Relaxed surfaces of VO (C2/m)

Miller indices refer to the conventional cell with roughly a = 9.1 Å, b = 4.0 Å, c = 5.7 Å, beta = 107.5°. A slab's termination, or an adsorbate's site, needn't be the most stable one. Unless it was free, the lattice is the bulk crystal's, which may come from another functional.

A (010) slab (60 O and 60 V atoms), relaxed in r2SCAN:
120
Lattice="8.9742 0 0 -3.6379 11.1144 0 0 0 24.7717" pbc="T T F"
O 4.487 0 6.969
O 2.668 5.557 6.969
O 7.007 1.064 7.274
O 0.949 1.923 7.283
V 5.107 1.877 7.318
O 6.206 3.635 7.283
V 2.049 3.681 7.318
O 0.148 4.493 7.274
O 5.188 6.621 7.274
V 3.288 7.433 7.317
O -0.869 7.48 7.283
V 0.23 9.238 7.317
O 4.387 9.192 7.283
O -1.671 10.051 7.274
V 2.596 0.825 7.357
V -0.909 2.779 7.378
V 4.559 4.732 7.357
V 0.777 6.382 7.357
V -2.728 8.336 7.378
V 2.741 10.29 7.357
O 0 0 9.323
O 2.509 0.994 9.327
V 7.228 0.974 9.313
V 0.602 1.88 9.305
O 5.434 1.947 9.329
V 3.578 2.779 9.275
O 1.721 3.61 9.329
V 6.554 3.677 9.305
V -0.073 4.583 9.313
O 4.646 4.564 9.327
O -1.819 5.557 9.323
V 5.409 6.531 9.313
O 0.691 6.551 9.327
V -1.217 7.437 9.304
O 3.616 7.504 9.329
V 1.759 8.336 9.276
O -0.098 9.167 9.329
V 4.735 9.234 9.304
V -1.892 10.14 9.313
O 2.827 10.121 9.327
O 4.487 0 11.354
V 2.725 0.949 11.371
O 7.003 1.001 11.364
O 0.93 1.936 11.355
V 5.099 1.883 11.378
V -0.909 2.779 11.405
O 6.226 3.621 11.355
V 2.056 3.674 11.378
O 0.152 4.556 11.364
V 4.43 4.608 11.371
O 2.668 5.557 11.354
V 0.907 6.506 11.371
O 5.184 6.558 11.364
V 3.28 7.441 11.378
O -0.889 7.494 11.355
V -2.728 8.336 11.405
V 0.237 9.231 11.378
O 4.407 9.178 11.355
O -1.667 10.113 11.364
V 2.611 10.165 11.371
O 0 0 13.418
V 7.213 0.949 13.401
O 2.516 1.001 13.408
V 0.612 1.883 13.394
O 5.417 1.936 13.417
V 3.578 2.779 13.366
O 1.739 3.621 13.417
V 6.543 3.674 13.394
V -0.057 4.608 13.401
O 4.639 4.556 13.408
O -1.819 5.557 13.418
V 5.394 6.506 13.401
O 0.697 6.558 13.408
V -1.207 7.441 13.394
O 3.598 7.494 13.417
V 1.759 8.336 13.367
O -0.08 9.178 13.417
V 4.724 9.231 13.394
O 2.82 10.113 13.408
V -1.876 10.165 13.401
O 4.487 0 15.448
O 6.997 0.994 15.444
O 0.947 1.947 15.443
O 6.208 3.61 15.443
O 0.159 4.564 15.444
O 2.668 5.557 15.448
O 5.178 6.551 15.444
O -0.871 7.504 15.443
O 4.389 9.167 15.443
O -1.66 10.121 15.444
V 2.741 0.974 15.458
V 5.089 1.88 15.467
V -0.909 2.779 15.497
V 2.066 3.677 15.467
V 4.414 4.583 15.458
V 0.922 6.531 15.458
V 3.27 7.437 15.467
V -2.728 8.336 15.496
V 0.247 9.234 15.467
V 2.595 10.14 15.458
V 7.083 0.825 17.415
V 3.578 2.779 17.393
V 0.072 4.732 17.415
V 5.264 6.382 17.415
V 1.759 8.336 17.394
V -1.746 10.29 17.415
O 2.52 1.064 17.498
V 0.619 1.877 17.454
O 5.437 1.923 17.488
O 1.719 3.635 17.488
V 6.536 3.681 17.454
O 4.635 4.493 17.498
O 0.701 6.621 17.498
V -1.199 7.433 17.455
O 3.618 7.48 17.488
O -0.1 9.192 17.488
V 4.717 9.238 17.455
O 2.816 10.051 17.498
O 0 0 17.803
O -1.819 5.557 17.803

A (201) slab (40 O and 40 V atoms, net moment 1.8 μB), relaxed in r2SCAN:
80
Lattice="4.0847 0 0 0 16.8106 0 0 0 26.4267" pbc="T T F"
O 2.042 0.129 7.382
V 2.042 1.911 7.778
O 0 2.169 7.845
O 2.042 10.566 7.837
O 0 12.565 7.936
V 0 10.651 7.965
O 2.042 4.056 8.053
V 0 4.115 8.421
V 2.042 12.545 8.386
V 2.042 5.726 8.946
V 0 14.239 8.893
V 2.042 16.09 9.001
V 0 7.437 9.093
O 2.042 7.722 9.215
O 0 16.222 9.304
O 0 9.537 9.593
O 2.042 1.273 9.717
V 2.042 9.766 9.732
V 0 1.42 9.762
O 0 3.344 10.234
O 2.042 11.761 10.231
V 0 5.285 10.72
V 2.042 13.727 10.677
O 2.042 5.439 10.827
O 0 13.9 10.826
O 0 7.307 11.104
O 2.042 15.737 11.107
V 2.042 7.492 11.385
V 0 15.914 11.376
V 2.042 0.855 11.718
V 0 9.24 11.699
V 0 2.58 12.071
V 2.042 10.997 12.052
O 2.042 2.789 12.314
O 0 11.19 12.322
O 0 4.591 12.688
O 2.042 13.002 12.665
V 2.042 4.769 12.816
V 0 13.188 12.793
O 2.042 6.724 13.218
O 0 15.147 13.209
V 0 0.291 13.61
V 2.042 8.683 13.634
O 2.042 0.469 13.738
O 0 8.87 13.762
O 0 2.272 14.113
O 2.042 10.681 14.105
V 2.042 2.481 14.356
V 0 10.874 14.375
V 0 4.206 14.709
V 2.042 12.632 14.728
V 0 14.379 15.041
V 2.042 5.957 15.05
O 0 6.134 15.32
O 2.042 14.564 15.322
O 2.042 7.971 15.601
O 0 16.432 15.6
V 0 8.144 15.75
V 2.042 16.586 15.707
O 2.042 1.716 16.193
O 0 10.11 16.195
V 2.042 3.64 16.665
O 0 3.788 16.71
V 0 12.105 16.695
O 2.042 12.334 16.834
O 2.042 5.649 17.123
O 0 14.149 17.212
V 2.042 14.434 17.334
V 0 5.781 17.425
V 2.042 7.632 17.533
V 0 16.146 17.48
V 2.042 0.946 18.006
V 0 9.326 18.04
O 0 1.005 18.373
O 2.042 9.306 18.491
V 2.042 11.22 18.461
O 2.042 2.892 18.582
V 0 3.149 18.648
O 0 11.305 18.589
O 0 4.931 19.044
